Relaxed structures: La(001) on YOF(0001) (rhombohedral oxyfluoride structure)

The metal film is strained to fit the substrate, and the learned potential PET-MAD placed it. DFT then relaxed the substrate's upper half and the film's two nearest planes, with the rest of the film rigid.

The substrate's slab alone (48 F, 48 O and 48 Y atoms), relaxed in r2SCAN+rVV10:
144
Lattice="-5.679 9.8363 0 -9.465 -9.8363 0 0 0 33.0476" pbc="T T F"
F -7.573 -6.559 5.5
F -9.466 -3.28 5.5
F -5.68 -3.28 5.5
F -11.359 -0.001 5.5
F -7.573 -0.001 5.5
F -3.787 -0.001 5.5
F -0.001 -0.001 5.5
F -9.466 3.278 5.5
F -5.68 3.277 5.5
F -1.894 3.278 5.5
F -7.573 6.556 5.5
F -3.787 6.556 5.5
Y -9.466 -5.466 6.562
Y -5.679 -5.466 6.562
Y -11.358 -2.187 6.562
Y -7.573 -2.187 6.562
Y -3.786 -2.187 6.562
Y -13.252 1.092 6.562
Y -9.466 1.092 6.562
Y -5.679 1.092 6.562
Y -1.893 1.092 6.562
Y -7.572 4.371 6.562
Y -3.786 4.37 6.562
Y -5.679 7.649 6.562
O -9.466 -7.652 7.127
O -11.359 -4.373 7.127
O -7.573 -4.373 7.127
O -13.252 -1.094 7.127
O -9.466 -1.094 7.127
O -5.68 -1.094 7.127
O -1.894 -1.094 7.127
O -11.359 2.185 7.127
O -7.573 2.185 7.127
O -3.787 2.185 7.127
O -9.466 5.464 7.127
O -5.68 5.464 7.127
O -9.465 -5.465 8.813
O -5.679 -5.465 8.813
O -11.358 -2.187 8.813
O -7.572 -2.187 8.813
O -3.786 -2.187 8.813
O -13.251 1.092 8.813
O -9.465 1.092 8.813
O -5.679 1.092 8.813
O -1.893 1.092 8.813
O -7.572 4.371 8.813
O -3.786 4.371 8.813
O -5.679 7.65 8.813
Y -9.465 -7.651 9.375
Y -11.358 -4.372 9.375
Y -7.572 -4.372 9.375
Y -13.251 -1.094 9.375
Y -9.465 -1.094 9.375
Y -5.679 -1.094 9.375
Y -1.893 -1.094 9.375
Y -11.358 2.185 9.375
Y -7.572 2.185 9.375
Y -3.786 2.185 9.375
Y -9.465 5.464 9.375
Y -5.679 5.464 9.375
F -7.572 -6.558 10.426
F -9.465 -3.279 10.426
F -5.679 -3.279 10.426
F -11.358 0 10.426
F -7.572 0 10.426
F -3.786 0 10.426
F 0 0 10.426
F -9.465 3.279 10.426
F -5.679 3.279 10.426
F -1.893 3.279 10.426
F -7.572 6.558 10.426
F -3.786 6.558 10.426
F -9.465 -7.651 11.783
F -11.358 -4.372 11.783
F -7.572 -4.372 11.783
F -13.251 -1.093 11.783
F -9.465 -1.093 11.783
F -5.679 -1.093 11.783
F -1.893 -1.093 11.783
F -11.358 2.186 11.783
F -7.572 2.186 11.783
F -3.786 2.186 11.783
F -9.465 5.465 11.783
F -5.679 5.465 11.783
Y -7.572 -6.558 12.832
Y -9.465 -3.279 12.832
Y -5.679 -3.28 12.832
Y -11.358 -0.001 12.832
Y -7.572 -0.001 12.832
Y -3.786 -0.001 12.832
Y 0 -0.001 12.832
Y -9.465 3.278 12.832
Y -5.679 3.278 12.832
Y -1.893 3.278 12.832
Y -7.572 6.557 12.832
Y -3.786 6.557 12.832
O -9.466 -5.465 13.394
O -5.679 -5.465 13.394
O -11.358 -2.186 13.394
O -7.572 -2.186 13.394
O -3.786 -2.186 13.394
O -13.251 1.092 13.394
O -9.466 1.092 13.394
O -5.679 1.092 13.394
O -1.893 1.092 13.394
O -7.572 4.371 13.394
O -3.786 4.371 13.394
O -5.679 7.65 13.394
O -7.573 -6.559 15.077
O -9.466 -3.28 15.077
O -5.68 -3.28 15.077
O -11.359 -0.001 15.077
O -7.573 -0.001 15.077
O -3.787 -0.001 15.077
O -0.001 -0.001 15.077
O -9.466 3.278 15.077
O -5.68 3.278 15.077
O -1.894 3.278 15.077
O -7.573 6.556 15.077
O -3.787 6.556 15.077
Y -9.466 -5.466 15.643
Y -5.68 -5.466 15.643
Y -11.359 -2.187 15.643
Y -7.573 -2.187 15.643
Y -3.787 -2.187 15.643
Y -13.252 1.092 15.643
Y -9.466 1.092 15.643
Y -5.68 1.092 15.643
Y -1.894 1.092 15.643
Y -7.573 4.371 15.643
Y -3.787 4.371 15.643
Y -5.68 7.649 15.643
F -9.466 -7.651 16.704
F -11.359 -4.373 16.704
F -7.573 -4.373 16.704
F -13.252 -1.094 16.704
F -9.466 -1.094 16.704
F -5.68 -1.094 16.704
F -1.894 -1.094 16.704
F -11.359 2.185 16.704
F -7.573 2.185 16.704
F -3.787 2.185 16.704
F -9.466 5.464 16.704
F -5.68 5.464 16.704

The strained film alone (44 La atoms), relaxed in r2SCAN+rVV10:
44
Lattice="-5.679 9.8363 0 -9.465 -9.8363 0 0 0 33.0476" pbc="T T F"
La -7.671 -5.863 19.152
La -11.973 -3.179 19.151
La -8.359 -2.285 19.152
La -4.745 -1.391 19.152
La -1.131 -0.497 19.152
La -12.661 0.397 19.152
La -9.047 1.291 19.152
La -5.434 2.186 19.152
La -1.82 3.08 19.151
La -9.736 4.869 19.152
La -6.122 5.763 19.151
La -9.134 -8.097 21.655
La -9.821 -4.522 21.655
La -6.208 -3.626 21.655
La -10.51 -0.946 21.655
La -6.898 -0.049 21.655
La -3.283 0.845 21.655
La -11.198 2.633 21.656
La -7.584 3.527 21.655
La -3.97 4.422 21.655
La -8.273 7.103 21.655
La -4.659 7.998 21.655
La -7.671 -5.862 24.172
La -11.973 -3.18 24.172
La -8.359 -2.285 24.172
La -4.745 -1.391 24.172
La -1.131 -0.497 24.172
La -12.661 0.397 24.172
La -9.047 1.291 24.172
La -5.434 2.186 24.172
La -1.82 3.08 24.172
La -9.736 4.868 24.172
La -6.122 5.763 24.172
La -9.133 -8.098 26.787
La -9.822 -4.521 26.787
La -6.208 -3.627 26.787
La -10.51 -0.944 26.787
La -6.896 -0.05 26.787
La -3.282 0.844 26.787
La -11.199 2.633 26.787
La -7.585 3.527 26.787
La -3.971 4.421 26.787
La -8.273 7.104 26.787
La -4.659 7.998 26.787
